Relaxed structures from a DFT study of As substituting for Si at the Σ5 (310)[001] symmetric tilt grain boundary in fluorite CoSi2

They can include metastable forms and reference structures, such as a clean host or a free molecule. Learned potentials proposed many of the starting structures, and made any amorphous part.

A slab (1 As, 58 Co and 115 Si atoms, net moment 0.6 μB), relaxed in r2SCAN with the first 30 atoms held:
174
Lattice="10.6311 0 0 0 8.4046 0 0 0 37.41" pbc="T T F"
Co 8.067 4.074 16.045
Si 1.344 8.139 16.164
Si 9.346 8.125 16.172
Si 1.404 2.187 16.713
Si 9.239 2.201 16.705
Co 5.44 6.574 16.734
Si 6.723 2.365 16.77
Si 3.931 2.54 16.78
Co 0.066 6.302 16.896
Co 10.599 3.744 17.556
Si 6.369 4.648 17.812
Co 4.032 4.795 17.834
Si 8.862 5.316 17.937
Co 2.718 0.79 18.036
Si 1.79 5.16 17.973
Si 3.649 7.077 18.015
Si 7.239 7.159 17.986
Co 8.003 0.861 18.071
Si 0.05 6.97 18.975
Si 9.291 2.719 19.149
Si 6.713 2.516 19.182
Si 1.285 2.681 19.154
Si 3.923 2.696 19.159
Co 5.461 6.512 19.225
Co 7.825 4.416 19.842
Si 6.624 0.042 19.986
Si 4.031 0.055 19.976
Si 9.226 0.244 19.969
Si 1.411 0.268 19.961
Co 2.617 4.339 19.97
Si 10.623 1.451 6.502
Co 5.287 1.533 6.808
Si 9.37 5.75 6.824
Si 1.227 5.724 6.863
Si 3.936 5.68 6.882
Co 2.613 4.083 7.545
Co 7.977 4.099 7.561
Si 1.392 8.197 7.587
Si 9.22 8.179 7.566
Si 3.965 8.306 7.597
Si 6.633 8.349 7.654
Co 5.323 6.604 8.299
Si 1.3 2.382 8.418
Si 3.968 2.435 8.4
Si 6.642 2.421 8.401
Si 9.284 2.429 8.397
Co -0.001 6.636 8.54
Si 3.979 4.898 9.248
Si 6.645 4.931 9.205
Si 9.268 4.924 9.246
Co 2.662 0.712 9.265
Co 7.988 0.727 9.275
Si 1.341 4.91 9.271
Co 5.308 3.253 10.104
Co 10.616 3.251 10.077
Si 4.024 7.426 10.056
Si 6.633 7.428 10.064
Si 1.349 7.46 10.143
Si 9.289 7.467 10.153
Si 1.318 1.561 10.93
Si 3.994 1.557 10.922
Si 6.642 1.575 10.928
Si 9.314 1.562 10.945
Co 2.695 5.77 10.935
Co 7.941 5.765 10.936
Si 1.345 4.071 11.759
Si 3.99 4.077 11.795
Si 6.628 4.087 11.775
Si 9.277 4.07 11.752
Co 0.015 8.284 11.82
Co 5.321 8.269 11.762
Co 2.665 2.381 12.606
Co 7.961 2.401 12.62
Si 1.354 6.592 12.634
Si 9.294 6.599 12.62
Si 3.992 6.599 12.668
Si 6.652 6.604 12.656
Si 9.287 0.722 13.434
Co 10.615 4.896 13.412
Si 1.37 0.692 13.461
Si 4.014 0.725 13.472
Si 6.625 0.729 13.463
Co 5.31 4.905 13.507
Si 1.278 3.175 14.248
Si 9.322 3.198 14.279
Si 3.928 3.255 14.291
Si 6.683 3.259 14.304
Co 8.012 7.484 14.347
Co 2.678 7.458 14.373
Si 6.72 5.721 15.085
Si 9.321 5.746 15.105
Si 1.323 5.762 15.053
Co 10.624 1.396 15.156
Co 5.31 1.634 15.222
Si 3.959 5.67 15.24
Si 6.65 8.329 15.946
Co 2.46 4.046 15.96
Si 4.025 8.332 15.982
Co 5.304 1.79 20.724
Co 10.596 1.863 20.808
Si 1.345 6.005 20.829
Si 9.247 6.012 20.792
Si 3.968 5.976 20.886
Si 6.666 6.012 21.018
Si 9.229 3.544 21.622
Co 2.642 7.728 21.643
Si 1.319 3.529 21.664
Si 3.976 3.487 21.671
Si 6.606 3.496 21.663
Co 7.993 7.737 21.677
Si 1.296 0.999 22.505
Si 3.979 0.999 22.491
Si 6.62 0.994 22.499
Si 9.292 1.022 22.511
Co 10.582 5.205 22.457
Co 5.298 5.153 22.586
Co 2.642 2.671 23.333
Co 7.945 2.686 23.326
Si 1.293 6.883 23.332
Si 3.959 6.867 23.338
Si 6.637 6.882 23.375
Si 9.286 6.885 23.369
Co 5.296 0.156 24.177
Co 10.591 0.168 24.186
Si 3.971 4.316 24.237
Si 1.291 4.363 24.163
Si 9.285 4.361 24.18
Si 6.63 4.335 24.26
Si 3.968 1.837 25.019
Si 6.63 1.83 25.018
Si 1.283 1.858 24.998
Co 2.619 6.027 25.018
Co 7.967 6.042 25.046
Si 9.255 1.852 25.053
Si 1.307 7.73 25.836
Si 3.943 7.718 25.813
Co 10.616 3.543 25.885
Si 6.631 7.719 25.867
Si 9.243 7.779 25.886
Co 5.324 3.467 25.973
Co 2.599 1.013 26.682
Si 1.302 5.244 26.747
Si 3.941 5.181 26.667
Si 6.692 5.161 26.738
Si 9.299 5.234 26.727
Co 7.886 1.044 26.784
Si 3.94 2.62 27.547
Si 9.292 2.703 27.536
Co 5.285 6.825 27.49
Co 10.622 6.991 27.527
Si 1.289 2.693 27.563
Si 6.581 2.706 27.776
Si 3.899 0.072 28.229
Si 6.543 0.103 28.369
Si 1.229 0.258 28.429
Co 2.692 4.39 28.405
Si 9.194 0.211 28.531
Co 8.083 4.396 28.471
Si 9.341 6.193 29.123
Si 6.353 5.789 29.247
Si 3.861 6.144 29.167
Co 10.511 1.971 29.298
Si 1.268 6.081 29.311
Co 4.909 1.525 29.569
Si 4.211 3.606 29.819
Si 1.541 3.349 30.005
Co 2.678 7.892 29.96
Co 6.464 3.405 30.067
Co 7.712 7.504 30.053
Si 8.66 2.877 30.18
Co 10.251 4.491 30.308
Si 6.862 1.135 30.614
Si 7.984 5.202 30.908
As 2.903 1.535 31.008

A slab (1 As, 58 Co and 115 Si atoms, net moment 0.7 μB), relaxed in r2SCAN with the first 30 atoms held:
174
Lattice="10.6311 0 0 0 8.4046 0 0 0 37.41" pbc="T T F"
Co 8.067 4.074 16.045
Si 1.344 8.139 16.164
Si 9.346 8.125 16.172
Si 1.404 2.187 16.713
Si 9.239 2.201 16.705
Co 5.44 6.574 16.734
Si 6.723 2.365 16.77
Si 3.931 2.54 16.78
Co 0.066 6.302 16.896
Co 10.599 3.744 17.556
Si 6.369 4.648 17.812
Co 4.032 4.795 17.834
Si 8.862 5.316 17.937
Co 2.718 0.79 18.036
Si 1.79 5.16 17.973
Si 3.649 7.077 18.015
Si 7.239 7.159 17.986
Co 8.003 0.861 18.071
Si 0.05 6.97 18.975
Si 9.291 2.719 19.149
Si 6.713 2.516 19.182
Si 1.285 2.681 19.154
Si 3.923 2.696 19.159
Co 5.461 6.512 19.225
Co 7.825 4.416 19.842
Si 6.624 0.042 19.986
Si 4.031 0.055 19.976
Si 9.226 0.244 19.969
Si 1.411 0.268 19.961
Co 2.617 4.339 19.97
Si 10.623 1.452 6.503
Co 5.286 1.533 6.809
Si 9.371 5.75 6.824
Si 1.227 5.724 6.863
Si 3.935 5.681 6.882
Co 2.613 4.083 7.545
Co 7.977 4.1 7.561
Si 1.392 8.197 7.587
Si 9.22 8.179 7.566
Si 3.965 8.306 7.597
Si 6.633 8.349 7.655
Co 5.322 6.604 8.299
Si 1.301 2.383 8.418
Si 3.968 2.435 8.4
Si 6.642 2.422 8.401
Si 9.284 2.43 8.397
Co -0.001 6.637 8.54
Si 3.979 4.898 9.248
Si 6.645 4.932 9.205
Si 9.268 4.924 9.246
Co 2.662 0.712 9.265
Co 7.988 0.727 9.274
Si 1.341 4.91 9.271
Co 5.308 3.253 10.104
Co 10.616 3.251 10.077
Si 4.024 7.426 10.056
Si 6.633 7.428 10.064
Si 1.349 7.46 10.143
Si 9.289 7.467 10.153
Si 1.318 1.562 10.93
Si 3.994 1.557 10.922
Si 6.642 1.575 10.928
Si 9.313 1.562 10.945
Co 2.695 5.77 10.935
Co 7.941 5.765 10.936
Si 1.345 4.071 11.759
Si 3.99 4.078 11.795
Si 6.628 4.087 11.775
Si 9.277 4.071 11.752
Co 0.015 8.284 11.82
Co 5.321 8.269 11.762
Co 2.665 2.381 12.606
Co 7.961 2.402 12.62
Si 1.354 6.593 12.634
Si 9.294 6.599 12.62
Si 3.992 6.599 12.668
Si 6.652 6.604 12.656
Si 9.287 0.722 13.434
Co 10.615 4.896 13.413
Si 1.37 0.692 13.461
Si 4.014 0.725 13.472
Si 6.625 0.729 13.463
Co 5.31 4.906 13.506
Si 1.278 3.176 14.248
Si 9.322 3.198 14.279
Si 3.928 3.255 14.291
Si 6.682 3.259 14.304
Co 8.011 7.484 14.347
Co 2.678 7.458 14.373
Si 6.72 5.722 15.085
Si 9.32 5.747 15.105
Si 1.323 5.762 15.054
Co 10.624 1.396 15.156
Co 5.31 1.634 15.222
Si 3.959 5.67 15.24
Si 6.65 8.329 15.946
Co 2.46 4.046 15.96
Si 4.025 8.332 15.982
Co 5.304 1.787 20.725
Co 10.595 1.866 20.807
Si 1.343 6.004 20.831
Si 9.252 6.01 20.797
Si 3.96 5.982 20.88
Si 6.672 6.018 21.014
Si 9.229 3.545 21.623
Co 2.646 7.726 21.645
Si 1.322 3.53 21.664
Si 3.979 3.489 21.664
Si 6.6 3.498 21.658
Co 7.99 7.737 21.681
Si 1.31 1.005 22.489
Si 3.985 0.997 22.502
Si 6.613 0.992 22.51
Si 9.292 1.023 22.507
Co 10.588 5.203 22.468
Co 5.29 5.163 22.564
Co 2.652 2.678 23.33
Co 7.936 2.688 23.322
Si 1.321 6.867 23.34
Si 3.959 6.87 23.358
Si 6.622 6.886 23.378
Si 9.282 6.878 23.365
Co 5.29 0.154 24.2
Co 10.621 0.159 24.159
Si 3.96 4.337 24.22
Si 6.618 4.339 24.232
Si 1.305 4.367 24.169
Si 9.28 4.356 24.176
Si 1.31 1.843 24.984
Si 9.274 1.842 25.007
Si 3.986 1.86 25.027
Si 6.608 1.857 25.033
Co 7.933 6.029 25.044
Co 2.648 6.023 25.067
Si 1.36 7.766 25.808
Si 9.236 7.755 25.811
Co 10.626 3.51 25.872
Co 5.29 3.551 25.939
Si 3.975 7.724 25.898
Si 6.585 7.693 25.913
Co 2.647 1.045 26.693
Co 7.919 0.997 26.696
Si 1.314 5.196 26.742
Si 9.293 5.198 26.673
Si 3.9 5.179 26.79
Si 6.674 5.189 26.771
Co 10.622 6.956 27.392
Si 9.29 2.638 27.515
Si 1.284 2.675 27.551
Si 3.959 2.701 27.574
Si 6.643 2.703 27.616
Co 5.246 6.826 27.666
Si 1.226 0.215 28.288
Si 6.637 0.115 28.395
Si 3.964 0.23 28.381
Si 9.229 0.158 28.395
Co 8.125 4.359 28.442
Co 2.525 4.341 28.634
Si 9.411 6.138 29.027
Si 1.246 6.178 29.189
Si 3.758 6.212 29.244
Co 5.321 1.799 29.272
Co 10.553 1.837 29.268
Si 6.552 5.89 29.254
Si 4.275 3.667 29.918
Co 10.629 4.315 30.042
Co 2.512 7.946 29.957
Si 1.777 2.764 30.094
Si 8.781 2.915 30.146
Co 7.937 7.538 30.069
Co 6.589 3.659 30.227
Si 7.021 1.171 30.632
Si 8.292 5.237 30.919
As 3.592 1.369 31.009

A slab (58 Co and 116 Si atoms, net moment 1.4 μB), relaxed in r2SCAN with the first 30 atoms held:
174
Lattice="10.6311 0 0 0 8.4046 0 0 0 37.41" pbc="T T F"
Co 8.067 4.074 16.045
Si 1.344 8.139 16.164
Si 9.346 8.125 16.172
Si 1.404 2.187 16.713
Si 9.239 2.201 16.705
Co 5.44 6.574 16.734
Si 6.723 2.365 16.77
Si 3.931 2.54 16.78
Co 0.066 6.302 16.896
Co 10.599 3.744 17.556
Si 6.369 4.648 17.812
Co 4.032 4.795 17.834
Si 8.862 5.316 17.937
Co 2.718 0.79 18.036
Si 1.79 5.16 17.973
Si 3.649 7.077 18.015
Si 7.239 7.159 17.986
Co 8.003 0.861 18.071
Si 0.05 6.97 18.975
Si 9.291 2.719 19.149
Si 6.713 2.516 19.182
Si 1.285 2.681 19.154
Si 3.923 2.696 19.159
Co 5.461 6.512 19.225
Co 7.825 4.416 19.842
Si 6.624 0.042 19.986
Si 4.031 0.055 19.976
Si 9.226 0.244 19.969
Si 1.411 0.268 19.961
Co 2.617 4.339 19.97
Si 10.624 1.452 6.503
Co 5.286 1.534 6.809
Si 9.374 5.752 6.825
Si 1.228 5.728 6.863
Si 3.945 5.67 6.88
Co 2.613 4.083 7.544
Co 7.977 4.102 7.561
Si 1.392 8.196 7.586
Si 9.223 8.179 7.567
Si 3.967 8.308 7.599
Si 6.632 8.351 7.655
Co 5.323 6.604 8.297
Si 1.301 2.382 8.418
Si 3.968 2.436 8.4
Si 6.642 2.423 8.4
Si 9.284 2.43 8.396
Co 0 6.636 8.545
Si 3.978 4.899 9.248
Si 6.645 4.932 9.205
Si 9.268 4.924 9.246
Co 2.662 0.712 9.265
Co 7.987 0.728 9.273
Si 1.342 4.909 9.27
Co 5.308 3.254 10.104
Co 10.616 3.251 10.077
Si 4.024 7.426 10.056
Si 6.632 7.428 10.064
Si 1.35 7.46 10.145
Si 9.288 7.468 10.154
Si 1.318 1.562 10.931
Si 3.994 1.557 10.922
Si 6.641 1.575 10.928
Si 9.313 1.562 10.944
Co 2.695 5.769 10.935
Co 7.94 5.765 10.936
Si 1.345 4.071 11.759
Si 3.99 4.077 11.796
Si 6.628 4.087 11.775
Si 9.277 4.071 11.752
Co 0.015 8.284 11.821
Co 5.321 8.269 11.762
Co 2.665 2.381 12.606
Co 7.961 2.402 12.62
Si 1.354 6.593 12.634
Si 9.294 6.599 12.62
Si 3.992 6.599 12.668
Si 6.652 6.604 12.656
Si 9.286 0.722 13.434
Co 10.615 4.896 13.412
Si 1.371 0.693 13.461
Si 4.014 0.725 13.472
Si 6.625 0.729 13.463
Co 5.309 4.906 13.506
Si 1.278 3.176 14.248
Si 9.322 3.198 14.279
Si 3.928 3.255 14.291
Si 6.682 3.259 14.304
Co 8.011 7.484 14.347
Co 2.678 7.458 14.372
Si 6.72 5.722 15.085
Si 9.32 5.747 15.105
Si 1.323 5.762 15.054
Co 10.624 1.396 15.155
Co 5.31 1.634 15.222
Si 3.959 5.67 15.24
Si 6.65 8.33 15.946
Co 2.46 4.046 15.96
Si 4.025 8.332 15.982
Co 5.304 1.787 20.725
Co 10.595 1.866 20.807
Si 1.343 6.004 20.832
Si 9.252 6.011 20.798
Si 3.96 5.982 20.881
Si 6.673 6.018 21.014
Si 9.229 3.546 21.624
Co 2.646 7.728 21.644
Si 1.321 3.53 21.664
Si 3.979 3.489 21.664
Si 6.601 3.497 21.659
Co 7.99 7.737 21.681
Si 1.31 1.005 22.491
Si 3.985 0.997 22.504
Si 6.614 0.993 22.511
Si 9.291 1.024 22.507
Co 10.588 5.203 22.469
Co 5.29 5.163 22.565
Co 2.651 2.677 23.328
Co 7.937 2.69 23.323
Si 1.319 6.87 23.339
Si 3.961 6.874 23.354
Si 6.623 6.886 23.379
Si 9.28 6.878 23.367
Co 5.294 0.155 24.202
Co 10.617 0.16 24.159
Si 3.959 4.335 24.221
Si 6.621 4.341 24.232
Si 1.303 4.363 24.171
Si 9.281 4.356 24.18
Si 1.31 1.843 24.989
Si 9.273 1.843 25.01
Si 3.982 1.857 25.027
Si 6.615 1.854 25.036
Co 7.934 6.031 25.048
Co 2.648 6.024 25.055
Si 1.357 7.763 25.808
Si 9.239 7.757 25.817
Co 5.295 3.548 25.937
Co 10.622 3.508 25.879
Si 3.974 7.72 25.892
Si 6.587 7.698 25.916
Co 2.644 1.032 26.689
Co 7.926 0.999 26.708
Si 1.308 5.205 26.722
Si 9.295 5.204 26.677
Si 3.903 5.182 26.777
Si 6.67 5.194 26.771
Co 10.626 6.971 27.404
Si 9.303 2.638 27.535
Si 1.286 2.66 27.563
Si 3.955 2.695 27.564
Si 6.65 2.716 27.612
Co 5.243 6.834 27.667
Si 1.266 0.211 28.345
Si 6.637 0.118 28.397
Si 3.932 0.202 28.386
Si 9.239 0.172 28.419
Co 8.12 4.363 28.449
Co 2.523 4.349 28.566
Si 9.394 6.151 29.03
Si 1.229 6.143 29.167
Co 5.305 1.801 29.27
Co 10.579 1.845 29.3
Si 6.543 5.895 29.252
Si 3.79 6.162 29.255
Si 4.199 3.628 29.944
Co 10.582 4.326 30.049
Co 2.516 7.828 30.049
Si 8.759 2.902 30.141
Co 7.923 7.539 30.076
Si 1.772 2.87 30.152
Co 6.561 3.64 30.223
Si 6.991 1.158 30.644
Si 3.637 1.241 30.692
Si 8.255 5.232 30.915
